Relaxed point defects in Mg2C3 (C2/m)

Each is one defect in a periodic cell, named by the atoms that it adds and removes. Nearby atoms may have rearranged, and its site needn't be the most stable one. Unless it was free, the lattice is the bulk crystal's, which may come from another functional.

C in place of one Mg atom (C49Mg31, charge -1, atomic moments summing to 0.5 μB), loosely relaxed in r2SCAN:
80
Lattice="-8.331 0 -4.8172 2.4316 0 -9.7239 1.2158 -9.3563 -4.862" pbc="T T T"
C -3.776 -9.321 -17.555
Mg 0.76 -9.354 -16.121
Mg -1.691 -7.078 -15.953
Mg -4.048 -4.626 -15.973
C -1.415 -9.35 -15.675
C -4.177 -6.828 -15.627
C 1.304 -7.018 -14.526
C -3.503 -6.942 -14.518
C -5.893 -4.677 -14.493
C -1.114 -4.686 -14.522
C -3.53 -2.323 -14.506
C -5.561 -0.057 -13.822
C -2.841 -7.014 -13.359
C -0.478 -4.686 -13.358
C 1.919 -7.029 -13.345
C -5.25 -4.687 -13.335
C -2.896 -2.337 -13.348
Mg -2.969 -9.354 -13.243
Mg -5.314 -7.047 -13.081
Mg -0.588 -7.041 -13.019
Mg -2.957 -4.701 -13.038
Mg 1.711 -9.343 -12.946
Mg -5.339 -2.389 -12.939
Mg -2.907 -7.045 -11.161
Mg 1.897 -2.414 -11.218
Mg 1.92 -7.055 -11.094
Mg -5.272 -4.726 -11.103
Mg -0.501 -4.687 -11.135
Mg -2.91 -2.274 -11.093
C -3.055 -9.353 -10.895
C -0.502 -2.345 -10.859
C -5.409 -7.064 -10.791
C -0.66 -6.983 -10.808
C -2.966 -4.668 -10.819
C 1.787 -4.675 -10.829
C -5.393 -2.497 -10.781
C 1.635 -9.352 -10.747
C 1.857 -0.007 -10.02
C 0.036 -6.976 -9.684
C -2.33 -4.668 -9.66
C -4.72 -2.403 -9.667
C 0.081 -2.338 -9.674
C -7.07 -0.002 -9.68
C -4.751 -7.044 -9.636
C -7.11 -4.68 -9.639
C -2.153 0.001 -9.602
C 0.73 -6.974 -8.559
C -4.099 -7.027 -8.487
C -6.462 -4.682 -8.484
C -1.685 -4.68 -8.501
C -4.055 -2.352 -8.509
C 0.706 -2.326 -8.5
C -6.437 -0.005 -8.525
C -1.713 -0.005 -8.355
Mg -1.782 -7.009 -8.24
Mg -4.168 -4.662 -8.185
Mg 0.61 -4.65 -8.215
Mg -6.529 -2.314 -8.23
Mg -1.806 -2.316 -8.166
Mg -4.057 -9.353 -8.074
Mg -6.561 -6.972 -8.066
Mg 0.674 -6.947 -6.35
Mg -1.713 -4.669 -6.281
Mg -4.119 -2.311 -6.313
Mg -6.513 -0.01 -6.349
Mg 0.704 -2.294 -6.243
Mg -1.809 -0.001 -6.239
C -1.705 -7.004 -5.991
C -4.171 -4.673 -5.962
C 0.574 -4.667 -5.977
C -1.868 -2.365 -5.956
C -6.608 -2.301 -5.946
C -3.638 -0.003 -4.885
C -1.176 -2.395 -4.829
C -2.933 -0.011 -3.755
C -0.483 -2.412 -3.704
Mg -0.61 -0.015 -3.669
Mg -2.999 -2.35 -3.38
Mg -0.61 -4.716 -3.347
C -0.68 -0.026 -1.59

C in place of one Mg atom (C49Mg31, charge -3, atomic moments summing to 0.5 μB), loosely relaxed in r2SCAN:
80
Lattice="-8.331 0 -4.8172 2.4316 0 -9.7239 1.2158 -9.3563 -4.862" pbc="T T T"
C -3.814 -9.335 -17.63
Mg -4.06 -4.626 -15.974
Mg -1.662 -7.082 -15.944
C -1.379 -9.347 -15.686
C -4.207 -6.804 -15.583
C 1.299 -6.996 -14.487
C -3.489 -6.914 -14.505
C -1.116 -4.672 -14.52
C -5.895 -4.61 -14.484
C -3.516 -2.34 -14.513
C -5.69 -0.068 -13.865
C -2.804 -6.988 -13.36
C -0.488 -4.643 -13.354
C 1.859 -6.962 -13.28
C -5.249 -4.637 -13.328
C -2.898 -2.335 -13.341
Mg -2.949 -9.353 -13.228
Mg -5.293 -7.036 -13.109
Mg 1.697 -9.35 -12.995
Mg -0.57 -7.019 -13.012
Mg -2.959 -4.67 -13.033
Mg -5.364 -2.275 -12.899
Mg -2.919 -7.036 -11.171
Mg 1.924 -2.244 -11.246
Mg -0.286 0 -11.22
Mg 1.905 -7.048 -11.079
Mg -5.275 -4.728 -11.11
Mg -0.491 -4.653 -11.134
Mg -2.882 -2.267 -11.083
C -3.08 -9.351 -10.917
C 1.609 -9.353 -10.755
C -5.344 -7.029 -10.832
C -0.679 -6.962 -10.822
C -2.953 -4.654 -10.82
C 1.792 -4.606 -10.822
C -0.491 -2.355 -10.833
C -5.422 -2.529 -10.735
C 1.674 -0.03 -10.009
C 0.036 -6.943 -9.709
C -2.329 -4.685 -9.654
C -7.049 -0.003 -9.719
C -4.736 -7.024 -9.65
C -7.105 -4.743 -9.626
C -4.71 -2.434 -9.65
C 0.069 -2.37 -9.631
C -2.148 0.001 -9.602
C 0.773 -6.934 -8.616
C -6.363 -0.005 -8.602
C -4.107 -7.03 -8.484
C -6.458 -4.725 -8.469
C -1.705 -4.726 -8.487
C -4.025 -2.372 -8.504
C 0.618 -2.411 -8.421
C -1.747 -0.005 -8.343
Mg -1.78 -7.049 -8.224
Mg -4.168 -4.692 -8.179
Mg 0.608 -4.671 -8.183
Mg -6.513 -2.32 -8.249
Mg -4.1 -9.354 -8.068
Mg -1.788 -2.341 -8.147
Mg -6.579 -7.08 -8.021
C 0.678 -9.355 -6.534
Mg 0.701 -7.114 -6.385
Mg -6.613 -0.007 -6.401
Mg -1.704 -4.701 -6.272
Mg -4.133 -2.317 -6.315
Mg 0.682 -2.308 -6.222
Mg -1.821 -0.002 -6.226
C -1.701 -6.996 -5.961
C -4.166 -4.693 -5.964
C 0.584 -4.736 -5.963
C -1.9 -2.387 -5.955
C -6.545 -2.335 -5.976
C -3.668 0.001 -4.906
C -1.181 -2.419 -4.845
C -0.444 -2.438 -3.753
C -2.952 -0.006 -3.779
Mg -0.584 -0.001 -3.662
Mg -2.997 -2.308 -3.363
Mg -0.601 -4.693 -3.318

One Mg vacancy (C96Mg63, charge -2), relaxed in r2SCAN:
159
Lattice="5.9893 9.3563 -4.8844 -5.9893 9.3563 4.8844 13.1045 0 4.7948" pbc="T T T"
C 6.657 9.357 -3.884
Mg 4.248 9.356 -3.338
Mg 8.801 9.357 -3.346
Mg 1.835 4.674 -1.474
Mg 4.244 7.054 -1.456
Mg 8.971 7.057 -1.473
Mg 1.836 9.357 -1.47
Mg 11.402 9.357 -1.534
Mg 4.244 11.66 -1.456
Mg 8.971 11.657 -1.473
Mg 1.835 14.04 -1.474
C 4.114 4.664 -1.169
C 6.486 6.877 -1.159
C 1.726 6.997 -1.165
C 9.087 9.356 -1.21
C 13.684 9.356 -1.227
C 1.725 11.715 -1.165
C 6.485 11.835 -1.159
C 4.115 14.048 -1.169
C 4.032 9.356 -1.121
C 11.946 7.003 -0.052
C 14.324 9.357 -0.062
C 11.945 11.71 -0.052
C 2.371 2.343 -0.008
C -0.001 4.667 0.005
C 4.76 4.662 -0.014
C 2.377 6.995 -0.012
C 7.149 6.963 -0.039
C 0.002 9.356 0.004
C 4.78 9.357 -0.037
C 9.651 9.357 -0.03
C 2.377 11.719 -0.012
C 7.148 11.751 -0.039
C -0.001 14.046 0.004
C 4.76 14.052 -0.014
C 2.371 16.371 -0.008
C 7.81 2.349 1.124
C 5.404 4.661 1.144
C 10.201 4.674 1.117
C 3.024 6.994 1.143
C 7.822 7.022 1.117
C 12.596 7.002 1.104
C 17.346 7.037 1.091
C 5.374 9.357 1.15
C 14.962 9.357 1.096
C 3.024 11.721 1.143
C 7.822 11.693 1.116
C 12.595 11.712 1.104
C 17.347 11.677 1.091
C 10.201 14.041 1.117
C 5.404 14.054 1.144
C 7.811 16.366 1.124
C 2.999 2.332 1.16
C 0.636 4.674 1.162
C 0.646 9.357 1.161
Mg 7.661 9.356 1.231
C 10.243 9.357 1.164
C 0.636 14.041 1.161
C 2.999 16.383 1.16
Mg 5.302 2.334 1.449
Mg 7.709 4.705 1.426
Mg 12.488 4.675 1.409
Mg 5.334 7.033 1.418
Mg 10.092 7.038 1.419
Mg 14.877 7.019 1.401
Mg 2.968 9.356 1.404
Mg 12.484 9.356 1.412
Mg 5.333 11.68 1.419
Mg 10.091 11.674 1.419
Mg 14.877 11.694 1.401
Mg 7.709 14.007 1.426
Mg 12.487 14.038 1.408
Mg 5.302 16.379 1.449
Mg 2.926 4.658 1.459
Mg 0.553 7.018 1.46
Mg 0.553 11.694 1.46
Mg 2.926 14.055 1.459
Mg 0.545 2.219 1.554
Mg 0.545 16.493 1.554
Mg 12.562 2.325 3.329
Mg 10.175 4.679 3.344
Mg 7.781 7.05 3.321
Mg 12.557 7.009 3.329
Mg 5.402 9.357 3.328
Mg 10.149 9.357 3.339
Mg 7.781 11.664 3.321
Mg 12.557 11.705 3.329
Mg 10.175 14.035 3.344
Mg 12.561 16.388 3.328
Mg 7.782 2.346 3.358
Mg 0.621 4.697 3.389
Mg 5.394 4.684 3.362
Mg -1.776 7.023 3.395
Mg 3.015 7.022 3.365
Mg -4.15 9.357 3.425
Mg 0.618 9.357 3.388
Mg -1.776 11.691 3.395
Mg 3.015 11.692 3.365
Mg 0.621 14.017 3.389
Mg 5.394 14.03 3.362
Mg 7.783 16.368 3.358
C 12.461 4.664 3.638
C 12.463 9.356 3.642
C 12.461 14.048 3.638
C 10.067 2.346 3.659
C 5.319 2.36 3.673
C 2.931 4.687 3.683
C 7.693 4.687 3.66
C -4.231 7.011 3.703
C 0.526 7.015 3.697
C 5.301 7.016 3.663
C 10.077 7.012 3.652
C -1.854 9.356 3.697
C 2.902 9.356 3.671
C 7.668 9.356 3.66
C -4.231 11.7 3.702
C 0.526 11.697 3.697
C 5.301 11.695 3.663
C 10.076 11.699 3.652
C 2.931 14.025 3.683
C 7.694 14.025 3.66
C 5.319 16.352 3.673
C 10.066 16.365 3.66
C 10.719 2.329 4.814
C 3.567 4.683 4.843
C 8.339 4.685 4.816
C 5.948 7.011 4.819
C 10.725 7.012 4.806
C 3.551 9.357 4.824
C 8.328 9.357 4.809
C 5.948 11.702 4.819
C 10.725 11.701 4.806
C 3.567 14.03 4.842
C 8.339 14.029 4.816
C 10.719 16.385 4.814
C 1.173 7.012 4.854
C -1.224 9.356 4.864
C 1.173 11.702 4.854
C 8.989 4.685 5.97
C 6.594 7.01 5.975
C 11.372 7.014 5.962
C -0.547 9.357 6.002
C 4.194 9.358 5.984
C 8.991 9.357 5.961
C 6.594 11.705 5.974
C 11.372 11.701 5.962
C 8.988 14.03 5.971
Mg 6.49 9.356 6.249
Mg 11.278 4.66 6.282
Mg 4.114 7.015 6.306
Mg 8.883 7.026 6.272
Mg 1.733 9.356 6.312
Mg 11.266 9.356 6.264
Mg 4.114 11.698 6.306
Mg 8.883 11.687 6.272
Mg 11.278 14.052 6.282
Mg 4.183 9.357 8.229
C 6.422 9.356 8.422
C 7.094 9.356 9.565
